Relaxed crystal structures

K2AuBi (Cmcm), relaxed in r2SCAN+rVV10:
{"group": "Cmcm", "cell": {"a": 10.576, "b": 7.87, "c": 6.584}, "sites": [["K", "8g", 0.1702, 0.6786, 0.25], ["Au", "4a", 0, 0, 0], ["Bi", "4c", 0, 0.2789, 0.25]]}

Cs2AuBi (Cmcm), relaxed in r2SCAN+rVV10:
{"group": "Cmcm", "cell": {"a": 11.736, "b": 7.977, "c": 7.254}, "sites": [["Cs", "8g", 0.1663, 0.6887, 0.25], ["Au", "4a", 0, 0, 0], ["Bi", "4c", 0, 0.2575, 0.25]]}

Cs2AgAu (R-3m), relaxed in r2SCAN+rVV10:
{"group": "R-3m", "cell": {"a": 5.154, "c": 25.168}, "sites": [["Au", "3a", 0, 0, 0], ["Ag", "3b", 0, 0, 0.5], ["Cs", "6c", 0, 0, 0.2542]]}

Rb2AuBi (Cmcm), relaxed in r2SCAN+rVV10:
{"group": "Cmcm", "cell": {"a": 11.088, "b": 7.94, "c": 6.935}, "sites": [["Rb", "8g", 0.1674, 0.6836, 0.25], ["Au", "4a", 0, 0, 0], ["Bi", "4c", 0, 0.2673, 0.25]]}

Li2AuBi (F-43m), relaxed in r2SCAN+rVV10:
{"group": "F-43m", "cell": {"a": 6.706}, "sites": [["Bi", "4a", 0, 0, 0], ["Au", "4c", 0.25, 0.25, 0.25], ["Li", "4b", 0.5, 0.5, 0.5], ["Li", "4d", 0.75, 0.75, 0.75]]}

Cs2AuBi (Cmme), relaxed in r2SCAN+rVV10:
{"group": "Cmme", "cell": {"a": 12.126, "b": 7.566, "c": 7.631}, "sites": [["Cs", "8n", 0.1657, 0.25, 0.7317], ["Au", "4c", 0, 0, 0], ["Bi", "4g", 0, 0.25, 0.2631]]}
